Relaxed structures: Y2Ir3Ga

In Y2Ir3Ga, one Ga atom in 4 was replaced by Al, Zn or Ge. All runs used one cell of 24 atoms, in which the atoms and the lattice relaxed.

Y2Ir3Ga (R-3m), relaxed in HSE06:
{"group": "R-3m", "cell": {"a": 5.559, "c": 11.939}, "sites": [["Ga", "3a", 0, 0, 0], ["Ir", "9d", 0, 0.5, 0.5], ["Y", "6c", 0, 0, 0.3722]]}

Al substituting for Ga in Y2Ir3Ga (R-3m), 1 in 4, relaxed in r2SCAN:
{"group": "R-3m", "cell": {"a": 11.101, "c": 12.035}, "sites": [["Al", "3a", 0, 0, 0], ["Ga", "9e", 0, 0.5, 0], ["Ir", "18g", 0, 0.2503, 0.5], ["Ir", "18h", 0.0834, 0.1668, 0.165], ["Y", "6c", 0, 0, 0.3725], ["Y", "18h", 0.0001, 0.5, 0.3731]]}

Al substituting for Ga in Y2Ir3Ga (R-3m), 1 in 4, relaxed in PBEsol:
{"group": "R-3m", "cell": {"a": 10.998, "c": 12.027}, "sites": [["Al", "3a", 0, 0, 0], ["Ga", "9e", 0, 0.5, 0], ["Ir", "18g", 0, 0.2503, 0.5], ["Ir", "18h", 0.0834, 0.1668, 0.1652], ["Y", "6c", 0, 0, 0.3732], ["Y", "18h", 0.0003, 0.5001, 0.3737]]}

Al substituting for Ga in Y2Ir3Ga (R-3m), 1 in 4, relaxed in HSE06:
{"group": "R-3m", "cell": {"a": 11.127, "c": 11.911}, "sites": [["Al", "3a", 0, 0, 0], ["Ga", "9e", 0, 0.5, 0], ["Ir", "18g", 0, 0.2501, 0.5], ["Ir", "18h", 0.0833, 0.1665, 0.165], ["Y", "6c", 0, 0, 0.3716], ["Y", "18h", 0.0001, 0.5001, 0.6278]]}

Zn substituting for Ga in Y2Ir3Ga (R-3m), 1 in 4, relaxed in r2SCAN:
{"group": "R-3m", "cell": {"a": 11.072, "c": 12.081}, "sites": [["Ga", "9e", 0, 0.5, 0], ["Ir", "18g", 0, 0.25, 0.5], ["Ir", "18h", 0.0824, 0.1647, 0.1691], ["Y", "6c", 0, 0, 0.3743], ["Y", "18h", 0.0014, 0.5007, 0.6273], ["Zn", "3a", 0, 0, 0]]}

Zn substituting for Ga in Y2Ir3Ga (R-3m), 1 in 4, relaxed in PBEsol:
{"group": "R-3m", "cell": {"a": 10.971, "c": 12.066}, "sites": [["Ga", "9e", 0, 0.5, 0], ["Ir", "18g", 0, 0.2499, 0.5], ["Ir", "18h", 0.0824, 0.1648, 0.1689], ["Y", "6c", 0, 0, 0.3747], ["Y", "18h", 0.0015, 0.5007, 0.6267], ["Zn", "3a", 0, 0, 0]]}

Zn substituting for Ga in Y2Ir3Ga (R-3m), 1 in 4, relaxed in HSE06:
{"group": "R-3m", "cell": {"a": 11.094, "c": 11.975}, "sites": [["Ga", "9e", 0, 0.5, 0], ["Ir", "18g", 0, 0.2499, 0.5], ["Ir", "18h", 0.0824, 0.1648, 0.1697], ["Y", "6c", 0, 0, 0.3737], ["Y", "18h", 0.0012, 0.5006, 0.6282], ["Zn", "3a", 0, 0, 0]]}

Ge substituting for Ga in Y2Ir3Ga (R-3m), 1 in 4, relaxed in r2SCAN:
{"group": "R-3m", "cell": {"a": 11.091, "c": 12.048}, "sites": [["Ga", "9e", 0, 0.5, 0], ["Ge", "3a", 0, 0, 0], ["Ir", "18g", 0, 0.2496, 0.5], ["Ir", "18h", 0.0839, 0.1677, 0.1648], ["Y", "6c", 0, 0, 0.3724], ["Y", "18h", 0.0009, 0.5004, 0.3737]]}

Ge substituting for Ga in Y2Ir3Ga (R-3m), 1 in 4, relaxed in PBEsol:
{"group": "R-3m", "cell": {"a": 10.99, "c": 12.036}, "sites": [["Ga", "9e", 0, 0.5, 0], ["Ge", "3a", 0, 0, 0], ["Ir", "18g", 0, 0.2497, 0.5], ["Ir", "18h", 0.0839, 0.1678, 0.1647], ["Y", "6c", 0, 0, 0.3731], ["Y", "18h", 0.0009, 0.5004, 0.3744]]}

Ge substituting for Ga in Y2Ir3Ga (R-3m), 1 in 4, relaxed in HSE06:
{"group": "R-3m", "cell": {"a": 11.116, "c": 11.927}, "sites": [["Ga", "9e", 0, 0.5, 0], ["Ge", "3a", 0, 0, 0], ["Ir", "18g", 0, 0.2497, 0.5], ["Ir", "18h", 0.0838, 0.1677, 0.1643], ["Y", "6c", 0, 0, 0.3715], ["Y", "18h", 0.0009, 0.5005, 0.3729]]}
